Relaxed structures: MgS0.875Te0.125/Zn0.3125Cd0.5625Mg0.125S on Zn0.875Cd0.125Se(001)

Each layer is strained to the substrate's lattice, and an alloy is one quasirandom cell.

Bulk Zn0.3125Cd0.5625Mg0.125S, strained in its (001) plane (9 Cd, 2 Mg, 16 S and 5 Zn atoms), relaxed in r2SCAN+rVV10:
32
Lattice="8.0695 0 0 0 8.0695 0 0 0 11.2747" pbc="T T T"
Cd 4.052 0.055 0.691
Zn 8.06 0.056 0.687
Zn 4.044 3.978 0.685
Zn 8.065 3.984 0.686
S 2.02 4.021 1.893
S 1.899 0.001 2.003
S 6.055 3.905 1.967
S 6.175 0.118 2.08
Zn 6.083 2.043 3.413
Cd 1.988 6.011 3.44
Cd 6.089 6.015 3.415
Cd 1.99 2.046 3.452
S 4.159 2.017 4.756
S 7.945 2.092 4.839
S 4.038 6.052 4.911
S 0.004 5.996 4.998
Cd 4.037 0.054 6.359
Cd 8.063 0.061 6.355
Cd 4.039 3.979 6.363
Mg 8.067 3.989 6.354
S 1.951 3.903 7.816
S 6.124 3.971 7.787
S 2.015 0.121 7.902
S 6.05 0.073 7.881
Cd 1.982 6.018 9.245
Cd 6.087 6.025 9.238
Zn 1.984 2.044 9.253
Mg 6.064 2.062 9.267
S 3.965 2.136 10.522
S 0.056 2.021 10.625
S 4.046 5.933 10.701
S 8.055 6.054 10.811

A superlattice of the two layers (13 Cd, 26 Mg, 45 S, 3 Te and 9 Zn atoms), relaxed in r2SCAN:
96
Lattice="8.0695 0 0 0 8.0695 0 0 0 34.2922" pbc="T T T"
Mg 3.901 4.022 0.625
Mg 0.138 4.026 0.683
Mg 4.065 0.014 0.791
Mg 8.051 0.021 0.823
S 2.035 0.012 2.197
S 2.038 4.026 2.206
Te 6.034 4.05 2.265
S 6.047 8.068 2.258
Mg 2.047 2.012 3.63
Mg 2.032 6.061 3.629
Mg 6.033 1.859 3.818
Mg 6.049 6.222 3.848
S 0.051 1.995 5.069
S 0.058 6.08 5.134
S 3.993 1.992 5.151
S 3.987 6.079 5.16
Mg 0.034 0.04 6.505
Mg 0.011 4 6.466
Mg 4.032 4.032 6.535
Mg 4.014 0.005 6.575
S 1.992 0.042 7.923
S 6.089 0.046 7.904
S 1.99 3.989 7.919
S 6.088 3.993 7.907
Mg 1.868 6.064 9.212
Mg 6.216 6.055 9.233
Mg 2.02 1.994 9.382
Mg 6.062 2.017 9.41
S 0.03 1.975 10.809
S 4.017 1.967 10.821
S 0.024 6.105 10.792
Te 4.025 6.094 10.823
Mg 0.178 4.045 12.111
Mg 0.006 0.004 12.318
Mg 3.866 3.861 12.326
Mg 4.033 0.162 12.501
S 1.97 0.019 13.842
S 6.097 0.023 13.834
S 1.953 4.016 13.805
Te 6.126 4.015 13.78
Mg 1.979 6.038 15.24
Mg 1.947 2.032 15.254
Mg 6.099 1.878 15.407
Mg 6.071 6.192 15.368
S 3.995 2.092 16.616
S 4.009 5.963 16.644
S 0.028 1.988 16.782
S 0.007 6.082 16.766
Zn 4.058 4.011 17.968
Zn 8.044 4.03 18.006
Cd 4.016 0.005 18.064
Zn 8.068 0.005 18.071
S 2.024 4.044 19.206
S 6.043 3.938 19.31
S 6.158 0.096 19.444
S 1.891 8.052 19.405
Zn 6.078 2.05 20.757
Cd 1.988 2.077 20.795
Cd 1.987 5.982 20.83
Cd 6.076 6.013 20.815
S 4.153 2.025 22.123
S 7.943 2.106 22.2
S 4.028 6.047 22.315
S 0 5.993 22.391
Cd 4.03 0.066 23.749
Cd 8.062 0.076 23.736
Mg 8.059 3.987 23.746
Cd 4.033 3.97 23.766
S 1.939 3.905 25.219
S 6.124 3.958 25.189
S 2.008 0.122 25.307
S 6.049 0.066 25.279
Zn 1.983 2.047 26.668
Mg 6.077 2.05 26.674
Cd 1.973 6.017 26.671
Cd 6.085 6.013 26.651
S 3.976 2.142 27.933
S 0.051 2.029 28.053
S 4.046 5.914 28.13
S 8.044 6.047 28.25
Cd 4.076 0.055 29.372
Zn 8.044 0.065 29.398
Zn 4.043 3.96 29.413
Zn 8.064 3.978 29.423
S 2.021 4.002 30.647
S 1.912 0.018 30.668
S 6.053 3.893 30.726
S 6.169 0.135 30.81
Cd 6.081 6.025 32.15
Cd 1.998 6.056 32.13
Cd 2.001 1.998 32.2
Zn 6.081 2.039 32.206
S 4.142 1.982 33.577
S 7.972 2.001 33.631
S 4.022 6.093 33.648
S 0.022 6.084 33.704
